Relaxed surfaces of BaCu2V2O8 (I-42d)

Miller indices refer to the conventional cell with roughly a = 12.7 Å, c = 8.1 Å. A slab's termination, or an adsorbate's site, needn't be the most stable one. Unless it was free, the lattice is the bulk crystal's, which may come from another functional.

A (100) slab with O added as an adsorbate (8 Ba, 16 Cu, 65 O and 16 V atoms), relaxed in r2SCAN+U with the first 28 atoms held:
105
Lattice="8.0928 0 0 0 12.837 0 0 0 28.637" pbc="T T F"
Ba 2.161 8.928 6.111
O 7.741 8.694 6.778
Ba 6.135 6.687 7.025
O 4.181 8.084 6.975
O 6.193 10.854 7.122
O 2.106 11.008 7.201
V 2.699 2.236 7.7
O 4.32 2.524 7.939
O 1.734 3.6 7.867
V 7.075 9.792 7.914
O 2.002 0.755 8.474
O 0.216 6.049 8.701
O 5.846 0.423 8.822
Cu 5.993 2.28 8.806
Cu 0.105 4.167 8.809
O 4.253 6.108 8.81
Cu 4.038 8.411 8.831
O 6.251 4.226 8.863
O 6.003 8.701 8.892
O 0.229 10.667 8.927
Cu 2.079 10.868 8.939
O 2.086 8.102 9.011
O 3.89 11.14 9.132
O 7.904 2.277 9.173
V 1.012 1.262 9.859
V 5.058 5.156 9.859
V 1.012 7.084 9.859
V 5.058 12.171 9.859
O 6.175 11.195 10.716
O 0.392 0.109 10.847
O 3.879 4.149 10.787
O 8.007 8.039 10.76
Cu 6.137 8.43 10.814
O 4.219 8.666 10.813
O 1.891 10.553 10.849
Cu 8.025 10.726 10.818
O 2.109 2.211 10.851
O 1.865 6.112 11.03
O 5.813 6.136 10.981
O 4.247 0.327 11.067
Cu 4.096 2.246 11.133
Cu 1.982 4.184 11.117
O 0.109 4.105 11.449
O 5.971 2.413 11.456
V 3.089 9.607 11.764
V 7.086 3.26 12.44
O 7.871 10.724 12.732
O 6.221 8.393 12.791
O 2.335 8.493 12.77
O 3.848 10.735 12.758
Ba 2.092 12.772 12.981
Ba 0.113 6.435 13.117
Ba 4.088 6.421 13.103
Ba 6.066 12.818 13.135
O 3.754 2.077 13.382
O 7.861 2.071 13.405
O 2.3 4.322 13.4
O 6.34 4.441 13.449
V 7.045 9.593 13.723
V 3.032 3.194 14.403
O 0.078 8.732 14.667
O 5.971 10.53 14.688
O 0.284 12.603 14.905
Cu 1.983 8.661 14.977
Cu 4.092 10.612 15.003
O 1.977 6.762 15.092
O 3.996 8.704 15.24
O 2.166 10.538 15.191
O 4.142 12.534 15.189
Cu 7.988 1.942 15.34
O 4.285 4.049 15.311
O 1.849 2.27 15.374
Cu 6.239 4.404 15.384
O 5.523 6.514 15.482
O 6.106 1.504 15.581
O 8.056 4.982 15.589
V 0.95 11.548 16.049
V 4.898 0.633 16.421
V 1.2 5.877 16.391
V 4.988 7.795 16.359
O 2.319 4.728 17.022
O 7.785 10.836 16.978
O 6.294 8.627 17.098
O 3.831 1.767 17.245
O 0.136 2.138 17.237
O 5.94 4.081 17.248
Cu 4.115 4.417 17.212
O 1.755 12.473 17.15
Cu 1.975 1.928 17.267
O 0.576 7.022 17.461
Cu 5.941 10.542 17.473
O 5.639 12.458 17.582
O 3.858 7.354 17.67
Cu 7.995 8.637 18.176
O 4.196 10.142 18.177
V 7.176 3.236 18.277
V 3.254 8.805 18.542
O 1.642 9.137 18.811
O 4.095 4.587 18.947
O 1.861 1.62 19.021
Ba 8 12.71 19.007
O 8.058 4.287 19.087
O 7.227 9.998 19.183
O 6.48 2.134 19.37
Ba 3.948 2.459 19.948

A (100) slab with O added as an adsorbate (8 Ba, 16 Cu, 65 O and 16 V atoms), relaxed in r2SCAN+U with the first 28 atoms held:
105
Lattice="8.0928 0 0 0 12.837 0 0 0 28.637" pbc="T T F"
Ba 2.161 8.928 6.111
O 7.741 8.694 6.778
Ba 6.135 6.687 7.025
O 4.181 8.084 6.975
O 6.193 10.854 7.122
O 2.106 11.008 7.201
V 2.699 2.236 7.7
O 4.32 2.524 7.939
O 1.734 3.6 7.867
V 7.075 9.792 7.914
O 2.002 0.755 8.474
O 0.216 6.049 8.701
O 5.846 0.423 8.822
Cu 5.993 2.28 8.806
Cu 0.105 4.167 8.809
O 4.253 6.108 8.81
Cu 4.038 8.411 8.831
O 6.251 4.226 8.863
O 6.003 8.701 8.892
O 0.229 10.667 8.927
Cu 2.079 10.868 8.939
O 2.086 8.102 9.011
O 3.89 11.14 9.132
O 7.904 2.277 9.173
V 1.012 1.262 9.859
V 5.058 5.156 9.859
V 1.012 7.084 9.859
V 5.058 12.171 9.859
O 6.176 11.194 10.712
O 0.392 0.106 10.844
O 3.879 4.147 10.785
O 8.009 8.039 10.763
Cu 6.137 8.42 10.814
O 4.221 8.659 10.809
Cu 8.023 10.717 10.816
O 2.109 2.208 10.853
O 1.892 10.549 10.85
O 1.867 6.111 11.027
O 5.812 6.132 10.983
O 4.252 0.329 11.069
Cu 4.1 2.248 11.137
Cu 1.983 4.182 11.123
O 5.971 2.421 11.47
O 0.111 4.108 11.46
V 3.09 9.597 11.759
V 7.085 3.27 12.455
O 7.86 10.708 12.728
O 6.216 8.374 12.794
O 2.338 8.483 12.766
O 3.857 10.723 12.75
Ba 2.112 12.765 12.951
Ba 0.132 6.428 13.127
Ba 4.097 6.415 13.116
Ba 6.08 12.818 13.139
O 3.762 2.061 13.387
O 7.862 2.087 13.418
O 2.316 4.314 13.41
O 6.346 4.454 13.47
V 7.036 9.579 13.721
V 3.045 3.179 14.411
O 0.074 8.721 14.658
O 5.963 10.518 14.689
O 0.305 12.624 14.858
Cu 1.975 8.658 14.974
Cu 4.091 10.602 14.981
O 1.979 6.765 15.108
O 2.17 10.54 15.144
O 3.979 8.695 15.241
O 4.164 12.518 15.206
O 4.297 4.017 15.325
Cu 8.006 1.928 15.352
O 1.866 2.265 15.392
Cu 6.246 4.402 15.411
O 5.456 6.482 15.549
O 6.127 1.476 15.599
O 8.046 5.017 15.63
V 0.959 11.556 16.001
V 4.93 0.597 16.44
V 1.205 5.899 16.426
V 4.935 7.792 16.39
O 7.792 10.822 16.878
O 2.332 4.746 17.034
O 6.273 8.619 17.081
O 1.759 12.462 17.126
O 0.161 2.108 17.248
Cu 4.12 4.393 17.228
O 3.858 1.723 17.264
Cu 2 1.89 17.279
O 5.943 4.031 17.269
O 0.612 7.066 17.489
Cu 5.997 10.504 17.51
O 5.686 12.414 17.596
O 3.801 7.4 17.714
Cu 7.963 8.657 18.229
O 4.207 10.161 18.183
V 7.193 3.198 18.291
V 3.211 8.868 18.57
O 1.608 9.222 18.893
O 1.894 1.574 19.035
O 4.101 4.565 18.96
Ba 8.047 12.635 19.006
O 8.063 4.262 19.097
O 7.033 9.98 19.155
O 6.509 2.091 19.385
Ba 3.98 2.429 19.961

A (100) slab with O2H added as an adsorbate (8 Ba, 16 Cu, 1 H, 66 O and 16 V atoms, net moment 3 μB), relaxed in r2SCAN+U with the first 28 atoms held:
107
Lattice="8.0928 0 0 0 12.837 0 0 0 28.637" pbc="T T F"
Ba 2.161 8.928 6.111
O 7.741 8.694 6.778
Ba 6.135 6.687 7.025
O 4.181 8.084 6.975
O 6.193 10.854 7.122
O 2.106 11.008 7.201
V 2.699 2.236 7.7
O 4.32 2.524 7.939
O 1.734 3.6 7.867
V 7.075 9.792 7.914
O 2.002 0.755 8.474
O 0.216 6.049 8.701
O 5.846 0.423 8.822
Cu 5.993 2.28 8.806
Cu 0.105 4.167 8.809
O 4.253 6.108 8.81
Cu 4.038 8.411 8.831
O 6.251 4.226 8.863
O 6.003 8.701 8.892
O 0.229 10.667 8.927
Cu 2.079 10.868 8.939
O 2.086 8.102 9.011
O 3.89 11.14 9.132
O 7.904 2.277 9.173
V 1.012 1.262 9.859
V 5.058 5.156 9.859
V 1.012 7.084 9.859
V 5.058 12.171 9.859
O 6.175 11.195 10.723
O 2.109 2.218 10.84
O 3.883 4.153 10.792
O 8.004 8.038 10.758
Cu 6.139 8.453 10.814
O 4.216 8.678 10.824
O 1.888 10.551 10.846
Cu 8.029 10.75 10.82
O 0.402 0.11 10.856
O 1.858 6.112 11.034
O 5.809 6.142 10.981
O 4.232 0.317 11.06
Cu 4.093 2.239 11.135
Cu 1.978 4.179 11.116
O 5.98 2.378 11.431
O 0.102 4.091 11.431
V 3.081 9.619 11.772
V 7.095 3.219 12.421
O 7.887 10.761 12.744
O 6.243 8.444 12.794
O 2.317 8.5 12.77
O 3.829 10.746 12.778
Ba 4.04 6.383 13.037
Ba 6.019 0.003 13.137
Ba 0.062 6.417 13.096
Ba 2.044 12.799 13.069
O 3.743 2.063 13.343
O 7.874 2.031 13.391
O 2.268 4.318 13.366
O 6.312 4.39 13.406
V 7.068 9.628 13.731
V 3 3.176 14.367
O 0.095 8.764 14.7
O 5.995 10.549 14.72
Cu 1.994 8.661 14.952
Cu 4.105 10.627 14.997
O 1.936 6.753 15.104
O 0.228 12.495 15.066
O 3.979 8.695 15.187
O 2.188 10.549 15.233
O 4.149 12.539 15.194
O 1.845 2.25 15.314
O 4.237 4.061 15.283
Cu 6.199 4.352 15.331
O 5.582 6.53 15.336
Cu 7.999 1.979 15.358
O 6.124 1.531 15.507
O 8.04 4.913 15.501
V 5.024 7.78 16.238
V 0.988 11.489 16.168
V 1.154 5.798 16.342
V 4.97 0.636 16.413
O 6.32 8.687 16.91
O 2.269 4.689 17.006
O 5.903 4.141 17.198
Cu 4.076 4.406 17.18
O 7.902 10.656 17.241
O 1.789 12.472 17.197
O 3.947 1.712 17.255
Cu 2.009 1.942 17.34
O 0.067 2.227 17.259
Cu 5.977 10.565 17.313
O 0.441 6.868 17.474
Cu 0.098 8.732 17.489
O 5.786 12.438 17.538
O 3.988 7.324 17.614
O 4.354 10.095 18.231
V 7.13 3.324 18.26
O 1.747 9.114 18.358
V 3.369 8.764 18.486
O 4.068 4.606 18.913
O 8.024 4.43 19.005
Ba 8.052 0.144 19.09
H 7.879 6.575 19.079
O 1.871 1.596 19.19
O 6.471 2.251 19.409
O 7.324 8.246 19.699
O 7.51 6.964 19.935
Ba 3.905 2.508 20.014

A (100) slab with O2H added as an adsorbate (8 Ba, 16 Cu, 1 H, 66 O and 16 V atoms, net moment 2.9 μB), relaxed in r2SCAN+U with the first 28 atoms held:
107
Lattice="8.0928 0 0 0 12.837 0 0 0 28.637" pbc="T T F"
Ba 2.161 8.928 6.111
O 7.741 8.694 6.778
Ba 6.135 6.687 7.025
O 4.181 8.084 6.975
O 6.193 10.854 7.122
O 2.106 11.008 7.201
V 2.699 2.236 7.7
O 4.32 2.524 7.939
O 1.734 3.6 7.867
V 7.075 9.792 7.914
O 2.002 0.755 8.474
O 0.216 6.049 8.701
O 5.846 0.423 8.822
Cu 5.993 2.28 8.806
Cu 0.105 4.167 8.809
O 4.253 6.108 8.81
Cu 4.038 8.411 8.831
O 6.251 4.226 8.863
O 6.003 8.701 8.892
O 0.229 10.667 8.927
Cu 2.079 10.868 8.939
O 2.086 8.102 9.011
O 3.89 11.14 9.132
O 7.904 2.277 9.173
V 1.012 1.262 9.859
V 5.058 5.156 9.859
V 1.012 7.084 9.859
V 5.058 12.171 9.859
O 6.174 11.192 10.715
O 0.396 0.105 10.844
O 3.88 4.148 10.783
O 8.005 8.04 10.756
Cu 6.137 8.44 10.816
O 4.216 8.675 10.811
O 1.889 10.549 10.848
Cu 8.026 10.734 10.822
O 2.109 2.21 10.85
O 1.861 6.111 11.029
O 5.812 6.137 10.98
O 4.241 0.32 11.065
Cu 4.094 2.241 11.13
Cu 1.982 4.18 11.12
O 5.973 2.401 11.424
O 0.107 4.094 11.442
V 3.085 9.612 11.771
V 7.084 3.235 12.423
O 7.872 10.731 12.74
O 6.225 8.408 12.789
O 2.332 8.495 12.774
O 3.835 10.736 12.776
Ba 2.076 12.792 13.013
Ba 0.088 6.423 13.101
Ba 4.075 6.407 13.089
Ba 6.04 12.807 13.141
O 7.852 2.037 13.382
O 3.771 2.068 13.362
O 2.304 4.309 13.379
O 6.321 4.41 13.426
V 7.055 9.594 13.731
V 3.027 3.173 14.384
O 0.085 8.717 14.663
O 5.977 10.516 14.714
Cu 1.985 8.636 14.994
Cu 4.091 10.599 15.021
O 0.292 12.558 14.958
O 1.986 6.729 15.06
O 4.108 12.523 15.186
Cu 7.991 1.929 15.325
O 1.847 2.238 15.305
O 4.284 4.046 15.304
O 4.01 8.684 15.251
O 2.178 10.506 15.285
Cu 6.227 4.385 15.359
O 5.586 6.531 15.436
O 6.117 1.452 15.545
O 8.055 4.935 15.529
V 0.975 11.548 16.125
V 1.21 5.804 16.335
V 5.028 7.78 16.341
V 4.921 0.593 16.417
O 2.309 4.623 16.962
O 7.836 10.794 17.041
O 6.323 8.603 17.139
O 0.063 2.154 17.216
O 5.931 4.134 17.238
Cu 4.101 4.394 17.183
O 1.737 12.522 17.24
O 3.919 1.709 17.269
Cu 1.98 1.885 17.289
O 0.597 6.927 17.415
Cu 5.962 10.485 17.422
O 3.888 7.268 17.623
O 5.65 12.368 17.566
V 7.164 3.255 18.243
Cu 8.01 8.489 18.213
O 4.221 10.01 18.208
V 3.301 8.665 18.577
O 4.032 4.588 18.918
O 0.017 4.282 19.018
O 1.675 8.926 18.97
Ba 7.874 12.738 19.022
O 1.83 1.628 19.121
O 6.483 2.17 19.385
O 7.132 9.649 19.462
Ba 4.03 2.53 19.98
H 0.806 9.852 20.125
O 8.07 10.328 20.356

A (100) slab with O2H added as an adsorbate (8 Ba, 16 Cu, 1 H, 66 O and 16 V atoms, net moment 1 μB), relaxed in r2SCAN+U with the first 28 atoms held:
107
Lattice="8.0928 0 0 0 12.837 0 0 0 28.637" pbc="T T F"
Ba 2.161 8.928 6.111
O 7.741 8.694 6.778
Ba 6.135 6.687 7.025
O 4.181 8.084 6.975
O 6.193 10.854 7.122
O 2.106 11.008 7.201
V 2.699 2.236 7.7
O 4.32 2.524 7.939
O 1.734 3.6 7.867
V 7.075 9.792 7.914
O 2.002 0.755 8.474
O 0.216 6.049 8.701
O 5.846 0.423 8.822
Cu 5.993 2.28 8.806
Cu 0.105 4.167 8.809
O 4.253 6.108 8.81
Cu 4.038 8.411 8.831
O 6.251 4.226 8.863
O 6.003 8.701 8.892
O 0.229 10.667 8.927
Cu 2.079 10.868 8.939
O 2.086 8.102 9.011
O 3.89 11.14 9.132
O 7.904 2.277 9.173
V 1.012 1.262 9.859
V 5.058 5.156 9.859
V 1.012 7.084 9.859
V 5.058 12.171 9.859
O 6.174 11.194 10.718
O 0.393 0.107 10.846
O 3.881 4.147 10.787
O 8.006 8.04 10.757
Cu 6.136 8.44 10.813
O 4.217 8.673 10.817
Cu 8.024 10.729 10.82
O 2.11 2.209 10.852
O 1.889 10.553 10.85
O 1.861 6.109 11.031
O 5.813 6.136 10.979
O 4.241 0.321 11.067
Cu 4.095 2.239 11.131
Cu 1.983 4.179 11.117
O 5.972 2.401 11.439
O 0.11 4.09 11.449
V 3.085 9.612 11.769
V 7.083 3.241 12.432
O 7.869 10.727 12.737
O 6.222 8.399 12.788
O 2.329 8.496 12.77
O 3.834 10.738 12.774
Ba 2.067 12.768 13.006
Ba 0.089 6.431 13.095
Ba 4.078 6.417 13.089
Ba 6.043 12.806 13.148
O 7.844 2.049 13.408
O 3.766 2.057 13.383
O 2.307 4.293 13.393
O 6.322 4.427 13.422
V 7.047 9.591 13.727
V 3.041 3.174 14.401
O 0.075 8.721 14.668
O 5.967 10.515 14.701
O 0.264 12.568 14.937
O 1.989 6.736 15.047
Cu 1.979 8.641 14.984
Cu 4.083 10.598 15.019
O 3.999 8.689 15.249
O 2.16 10.511 15.246
O 4.131 12.521 15.206
Cu 7.984 1.924 15.342
O 4.298 4.046 15.293
O 1.854 2.237 15.359
Cu 6.241 4.398 15.353
O 8.069 4.932 15.523
O 5.574 6.533 15.452
O 6.106 1.471 15.613
V 0.94 11.534 16.097
V 1.217 5.818 16.329
V 5.015 7.791 16.348
V 4.89 0.605 16.445
O 2.324 4.66 16.976
O 6.302 8.621 17.14
O 7.8 10.828 17.062
O 0.137 2.178 17.23
O 5.948 4.128 17.225
Cu 4.119 4.408 17.186
O 1.749 12.488 17.17
O 3.833 1.755 17.254
Cu 1.975 1.941 17.263
O 0.588 6.939 17.398
Cu 5.951 10.512 17.493
O 3.869 7.3 17.633
O 5.61 12.409 17.607
Cu 7.989 8.489 18.209
O 4.209 10.043 18.245
V 7.171 3.282 18.263
V 3.284 8.694 18.589
O 4.086 4.598 18.918
O 1.856 1.663 19.022
O 1.655 8.945 18.968
Ba 7.975 12.795 19.02
O 8.046 4.333 19.077
O 6.462 2.186 19.352
O 7.098 9.625 19.464
Ba 3.938 2.499 19.966
H 0.768 9.861 20.117
O 8.03 10.346 20.325

A (100) slab (8 Ba, 16 Cu, 64 O and 16 V atoms, net moment 2 μB), relaxed in r2SCAN+U with the first 28 atoms held:
104
Lattice="8.0928 0 0 0 12.837 0 0 0 28.637" pbc="T T F"
Ba 2.161 8.928 6.111
O 7.741 8.694 6.778
Ba 6.135 6.687 7.025
O 4.181 8.084 6.975
O 6.193 10.854 7.122
O 2.106 11.008 7.201
V 2.699 2.236 7.7
O 4.32 2.524 7.939
O 1.734 3.6 7.867
V 7.075 9.792 7.914
O 2.002 0.755 8.474
O 0.216 6.049 8.701
O 5.846 0.423 8.822
Cu 5.993 2.28 8.806
Cu 0.105 4.167 8.809
O 4.253 6.108 8.81
Cu 4.038 8.411 8.831
O 6.251 4.226 8.863
O 6.003 8.701 8.892
O 0.229 10.667 8.927
Cu 2.079 10.868 8.939
O 2.086 8.102 9.011
O 3.89 11.14 9.132
O 7.904 2.277 9.173
V 1.012 1.262 9.859
V 5.058 5.156 9.859
V 1.012 7.084 9.859
V 5.058 12.171 9.859
O 6.175 11.195 10.725
O 2.109 2.216 10.841
O 3.883 4.152 10.791
O 8.003 8.038 10.757
Cu 6.138 8.449 10.815
O 4.217 8.679 10.825
O 1.888 10.554 10.847
Cu 8.028 10.746 10.822
O 0.401 0.11 10.855
O 1.859 6.112 11.032
O 5.81 6.143 10.979
O 4.233 0.317 11.059
Cu 4.093 2.239 11.134
Cu 1.979 4.178 11.118
O 5.979 2.38 11.428
O 0.102 4.091 11.431
V 3.081 9.621 11.771
V 7.091 3.222 12.42
O 7.885 10.741 12.749
O 6.242 8.433 12.801
O 2.313 8.505 12.768
O 3.828 10.747 12.78
Ba 4.042 6.379 13.047
Ba 6.02 0.001 13.137
Ba 0.067 6.411 13.088
Ba 2.048 12.806 13.062
O 3.751 2.057 13.343
O 7.865 2.034 13.393
O 2.275 4.309 13.359
O 6.309 4.397 13.403
V 7.063 9.616 13.74
V 3.006 3.171 14.366
O 0.082 8.756 14.732
O 5.988 10.538 14.724
Cu 1.995 8.65 14.94
Cu 4.098 10.626 14.996
O 0.224 12.494 15.043
O 1.962 6.743 15.052
O 3.986 8.699 15.186
O 2.179 10.537 15.235
O 4.14 12.535 15.19
O 1.845 2.246 15.306
O 4.246 4.055 15.278
Cu 6.207 4.36 15.332
Cu 7.995 1.981 15.359
O 5.555 6.532 15.38
O 6.123 1.514 15.518
O 8.041 4.927 15.486
V 0.971 11.484 16.15
V 1.173 5.808 16.316
V 4.991 7.783 16.271
V 4.958 0.629 16.414
O 2.278 4.686 16.989
O 6.283 8.669 16.995
O 3.938 1.712 17.246
O 5.907 4.158 17.198
Cu 4.081 4.414 17.175
O 7.86 10.652 17.203
O 1.768 12.461 17.187
Cu 2.005 1.945 17.334
O 0.07 2.222 17.255
Cu 5.935 10.555 17.338
O 0.502 6.921 17.397
Cu 0.105 8.742 17.389
O 3.887 7.349 17.605
O 5.753 12.425 17.55
V 7.126 3.322 18.263
O 4.306 10.086 18.266
O 1.659 9.174 18.408
V 3.28 8.779 18.488
O 4.073 4.626 18.905
O 8.026 4.392 19.029
Ba 8.042 0.154 19.075
O 1.874 1.583 19.183
O 6.453 2.234 19.4
Ba 3.897 2.528 19.998
